Relaxed structures: Y3Ge5 on ZnS(001)

The contact is strained to fit the semiconductor's face, in one or more orientations, and the learned potential PET-MAD chose the terminations. DFT then relaxed each cell, with the semiconductor's middle held.

A periodic cell with two interfaces (Ge31S63Y24Zn56), relaxed in r2SCAN:
174
Lattice="3.8099 7.6198 0 -11.4297 3.8099 0 3.3884 -4.5614 35.9353" pbc="T T T"
S -3.81 1.905 0.673
S 0 1.905 0.673
S -7.62 5.715 0.673
S -3.81 5.715 0.673
S 0 5.715 0.673
S -7.62 9.525 0.673
S -3.81 9.525 0.673
Zn -5.715 1.905 2.021
Zn -1.905 1.905 2.021
Zn -9.525 5.715 2.021
Zn -5.715 5.715 2.021
Zn -1.905 5.715 2.021
Zn 1.905 5.715 2.021
Zn -5.715 9.525 2.021
S -9.525 3.81 3.368
S -5.715 3.81 3.368
S -1.905 3.81 3.368
S 1.905 3.81 3.368
S -5.715 7.62 3.368
S -1.905 7.62 3.368
S 1.905 7.62 3.368
Zn 0 0 4.715
Zn -7.62 3.81 4.715
Zn -3.81 3.81 4.715
Zn 0 3.81 4.715
Zn -7.62 7.62 4.715
Zn -3.81 7.62 4.715
Zn 0 7.62 4.715
S -3.85 1.896 6.018
S 0.012 1.905 6.043
S -7.563 5.714 6.057
S -3.832 5.73 6.052
S 0 5.721 6.053
S -7.58 9.519 6.056
S -3.836 9.517 6.068
Zn -1.937 1.896 7.334
Zn -5.734 1.873 7.403
Zn 1.957 1.906 7.364
Zn -1.922 5.784 7.401
Zn 1.934 5.765 7.381
Zn -5.69 5.817 7.513
Zn -5.719 9.353 7.507
S -2.134 3.806 8.615
S -1.888 0.046 8.715
S -9.557 3.797 8.706
S 1.968 3.836 8.657
S -5.705 3.794 8.758
S -1.844 7.643 8.799
S -5.718 7.575 8.973
Zn -0.128 3.724 9.586
Zn -7.654 3.323 9.803
Zn -0.017 0.169 10.086
Zn -3.725 7.397 10.199
Zn 0.085 7.76 10.192
Zn -3.936 3.634 10.272
S 0.019 5.609 11.132
S 0.238 2.146 11.237
Y 2.427 3.837 11.411
S -7.478 1.861 11.473
S -3.576 5.485 11.588
S -3.525 1.878 11.72
S 3.643 6.176 11.72
Y -1.534 3.701 12.65
S -6.999 6.5 12.821
Y -5.73 8.922 13.095
Ge 0.06 6.37 13.493
Zn -6.631 2.769 13.56
Ge 1.263 4.299 13.994
Y -4.828 5.291 14.031
Y -0.97 -0.659 14.246
Ge 2.045 0.191 14.575
Ge 0.23 2.066 14.799
Ge -1.959 6.113 14.778
Ge -3.526 8.018 14.755
Y -4.368 1.336 15.137
Y 3.299 2.968 15.36
Ge -2.564 3.706 15.643
Ge 1.149 -1.883 15.911
Ge -5.4 7.078 16.339
Ge -1.744 1.174 16.39
Y -7.463 2.858 16.511
Y 0.158 4.727 16.61
Ge -4.746 4.333 16.91
Ge 2.806 6.177 17.168
Y 0.911 0.897 17.584
Y -2.849 6.656 17.554
Ge -3.572 -0.091 17.985
Ge -5.212 1.813 17.998
Ge -7.449 5.557 17.998
Ge 2.363 3.686 18.199
Y -2.46 2.872 18.681
Y 5.158 4.68 18.817
Ge -8.471 3.495 19.328
Ge -0.788 5.438 19.284
Ge -7.243 1.248 19.441
Ge 0.285 2.978 19.63
Y -5.613 4.221 19.861
Y -1.71 -1.326 20.072
Ge -3.03 5.87 20.61
Ge 0.831 0.242 20.685
Y -4.73 0.553 20.715
Y 2.913 2.465 20.829
Ge -5.473 6.765 21.536
Ge -1.718 1.405 21.612
Ge -3.446 3.343 21.586
Ge 4.328 4.893 21.868
Y -8.219 2.141 22.049
Y -0.72 4.449 22.007
Ge 2.007 4.821 22.644
Ge -6.763 4.667 22.792
Ge -3.034 -0.435 22.897
Ge -5.471 2.453 22.893
Ge 2.062 0.838 23.014
Y -0.273 -0.57 23.821
Y -5.698 -0.273 24.178
Y -2.948 2.576 24.346
Y 5.231 3.094 24.46
Y 1.368 3.063 24.782
S -1.046 4.671 24.934
S -8.032 1.036 25.523
S -4.395 4.917 25.589
S 3.484 4.984 25.777
S -0.471 1.235 25.877
S 3.328 1.386 25.868
S -4.26 0.939 26.067
Zn -2.533 4.979 26.937
Zn 1.665 -2.666 27.141
Zn -6.156 4.91 27.116
Zn 1.521 1.092 27.242
Zn -6.282 1.178 27.151
Zn -2.305 1.122 27.303
Zn 2.048 5.007 27.511
S -2.356 6.81 28.449
S 1.511 -0.795 28.533
S 5.329 3.049 28.514
S -6.179 3.054 28.512
S -2.353 3.134 28.472
S -2.302 -0.753 28.638
S 1.456 3.072 28.556
Zn -4.246 3.064 29.849
Zn -4.319 -0.764 29.872
Zn 3.405 -0.75 29.9
Zn -0.362 -0.748 29.93
Zn 3.439 3.046 29.874
Zn -0.487 3.087 29.873
Zn -4.213 6.854 29.864
S -0.421 -2.657 31.221
S 3.388 -2.657 31.221
S -4.231 1.153 31.221
S -0.421 1.153 31.221
S 3.388 1.153 31.221
S -4.231 4.963 31.221
S -0.421 4.963 31.221
Zn 1.484 -2.657 32.568
Zn -6.136 1.153 32.568
Zn -2.326 1.153 32.568
Zn 1.484 1.153 32.568
Zn 5.293 1.153 32.568
Zn -2.326 4.963 32.568
Zn 1.484 4.963 32.568
S -6.136 -0.752 33.915
S -2.326 -0.752 33.915
S 1.484 -0.752 33.915
S -6.136 3.058 33.915
S -2.326 3.058 33.915
S 1.484 3.058 33.915
S 5.293 3.058 33.915
Zn -4.231 -0.752 35.262
Zn -0.421 -0.752 35.262
Zn 3.388 -0.752 35.262
Zn -4.231 3.058 35.262
Zn -0.421 3.058 35.262
Zn 3.388 3.058 35.262
Zn -4.231 6.868 35.262

A periodic cell with two interfaces (Ge41S64Y29Zn56), relaxed in r2SCAN:
190
Lattice="-7.6198 3.8099 0 -3.8099 -11.4297 0 0.5501 2.9689 39.1723" pbc="T T T"
S -3.81 -9.525 0.673
S -7.62 -5.715 0.673
S -3.81 -5.715 0.673
S -7.62 -1.905 0.673
S -3.81 -1.905 0.673
S -7.62 1.905 0.673
S -3.81 1.905 0.673
Zn -5.715 -9.525 2.021
Zn -9.525 -5.715 2.021
Zn -5.715 -5.715 2.021
Zn -9.525 -1.905 2.021
Zn -5.715 -1.905 2.021
Zn -1.905 -1.905 2.021
Zn -5.715 1.905 2.021
S -9.525 -7.62 3.368
S -5.715 -7.62 3.368
S -9.525 -3.81 3.368
S -5.715 -3.81 3.368
S -1.905 -3.81 3.368
S -5.715 0 3.368
S -1.905 0 3.368
Zn -7.62 -7.62 4.715
Zn -3.81 -7.62 4.715
Zn -7.62 -3.81 4.715
Zn -3.81 -3.81 4.715
Zn -7.62 0 4.715
Zn -3.81 0 4.715
Zn -7.62 3.81 4.715
S -3.851 -9.536 6.04
S -3.788 -5.71 6.038
S -7.592 -1.902 6.046
S -7.655 -5.721 6.072
S -3.761 -1.902 6.079
S -7.616 1.901 6.071
S -3.825 1.9 6.088
Zn -5.7 -5.793 7.348
Zn -5.723 -9.567 7.444
Zn -9.607 -5.769 7.397
Zn -9.49 -1.849 7.378
Zn -5.682 -1.811 7.388
Zn -1.863 -1.934 7.487
Zn -5.737 1.884 7.46
S -5.662 -3.804 8.599
S -9.712 -3.771 8.68
S -9.558 -7.629 8.789
S -5.653 -7.64 8.761
S -1.718 -3.864 8.829
S -1.916 -0.017 8.811
S -5.727 -0.003 8.856
Zn -7.706 -4.232 9.445
Zn -7.585 -7.718 10.039
Zn -3.705 -3.867 9.951
Zn -3.797 0.003 10.221
Zn -7.664 3.793 10.209
Zn -3.861 -7.483 10.34
Zn -7.444 0.093 10.465
S -7.387 -5.622 11.142
S -3.945 -2.046 11.298
S -3.773 -9.511 11.492
S -3.813 -5.512 11.624
S -3.861 1.955 11.564
S -7.617 2.024 11.664
Y -5.938 -3.576 12.333
S -7.314 -1.083 12.64
Ge -5.712 -9.402 12.958
Y -9.061 -6.136 13.113
Y -2.111 -3.034 13.079
Ge -2.75 -0.256 13.865
Y -5.947 1.357 13.906
S -9.496 -3.763 14.016
Y -4.127 -6.264 14.322
Ge -6.7 -4.942 14.937
Ge -4.748 -3.29 14.863
Ge -7.059 4.161 14.919
Y -7.743 -2.103 15.365
Ge -1.002 -1.551 15.362
Ge -8.356 -7.835 15.464
Y -1.937 1.755 15.819
Ge -2.562 -4.117 15.938
Ge -6.034 -6.891 16.475
Y -9.423 -5.114 16.538
Y -3.727 -1.209 16.595
Ge -6.878 0.421 16.645
Ge -4.712 1.656 17.048
Ge -3.124 -6.344 17.19
Y -5.373 -4.373 17.709
Y -7.248 3.231 17.819
Ge -6.368 -1.582 18.166
Ge -4.408 -9.096 18.343
Ge -8.269 -3.189 18.394
Ge -2.438 0.607 18.58
Y -9.159 -0.235 18.785
Y -7.247 -7.804 18.993
Ge -3.936 -2.13 19.44
Ge -9.672 -5.913 19.471
Y -5.24 0.617 19.812
Ge -1.381 -1.434 20.016
Y -3.275 -7.057 20.095
Ge -6.577 -5.288 20.276
Ge -4.189 -4.296 20.607
Ge -6.329 3.34 20.689
Y -6.786 -2.468 21.033
Y -1.268 1.208 21.213
Ge -7.743 0.493 21.456
Ge -5.867 -7.353 21.714
Ge -9.518 -1.352 21.821
Ge -4.077 2.42 21.881
Y -8.615 -5.952 22.333
Y -2.907 -2.305 22.449
Ge -5.295 -0.263 22.559
Ge -3.705 -8.255 22.96
Y -4.682 -5.256 23.405
Ge -8.057 -3.404 23.544
Y -6.705 2.69 23.547
Ge -2.668 0.181 23.834
Ge -5.671 -2.459 23.969
Y -7.911 -0.485 24.192
Y -2.735 3.067 24.386
Ge -7.125 -5.215 25.212
Ge -5.182 0.77 25.17
Ge -1.469 -1.879 25.296
Ge -5.372 4.693 25.307
Ge -3.908 -7.591 25.474
Ge -3.009 -4.009 25.457
Ge -9.346 -2.553 25.551
Ge -0.947 0.967 25.582
Ge -6.041 -1.399 26.239
Ge -4.427 2.698 26.665
Y -3.336 -0.571 27.052
Y -5.215 -4.348 27.319
Y -7.121 3.026 27.288
Y -9.083 -4.701 27.501
Y -8.828 -0.794 27.789
Y -1.555 2.85 27.8
S -3.254 -6.496 28.867
S -6.87 -6.415 28.895
S -7.279 -2.89 28.954
S -3.332 -2.74 28.957
S -7.196 1.01 29.099
S -7 5.067 29.078
S -3.109 1.04 29.202
Zn -5.273 -2.699 30.325
Zn -5.176 1.067 30.319
Zn -4.974 4.846 30.35
Zn -5.09 -6.435 30.422
Zn -9.068 -2.82 30.482
Zn -1.472 -2.672 30.456
Zn -1.252 1.04 30.566
S -9.017 -0.852 31.744
S -5.203 -0.832 31.717
S -5.131 2.968 31.709
S -8.962 -4.711 31.787
S -5.164 -4.571 31.765
S -1.317 3.046 31.765
S -1.341 -0.85 31.856
Zn -3.246 -8.464 33.127
Zn -7.057 -4.647 33.12
Zn -3.271 -4.645 33.12
Zn -7.091 -0.84 33.089
Zn -3.316 -0.84 33.107
Zn -7.005 2.966 33.118
Zn -3.243 2.971 33.095
S -7.07 -6.556 34.458
S -3.26 -6.556 34.458
S -7.07 -2.746 34.458
S -3.26 -2.746 34.458
S -7.07 1.064 34.458
S -3.26 1.064 34.458
S -7.07 4.874 34.458
Zn -5.165 -6.556 35.805
Zn -8.975 -2.746 35.805
Zn -5.165 -2.746 35.805
Zn -1.355 -2.746 35.805
Zn -5.165 1.064 35.805
Zn -1.355 1.064 35.805
Zn -5.165 4.874 35.805
S -8.975 -4.651 37.152
S -5.165 -4.651 37.152
S -8.975 -0.841 37.152
S -5.165 -0.841 37.152
S -1.355 -0.841 37.152
S -5.165 2.969 37.152
S -1.355 2.969 37.152
Zn -3.26 -8.461 38.499
Zn -7.07 -4.651 38.499
Zn -3.26 -4.651 38.499
Zn -7.07 -0.841 38.499
Zn -3.26 -0.841 38.499
Zn -7.07 2.969 38.499
Zn -3.26 2.969 38.499
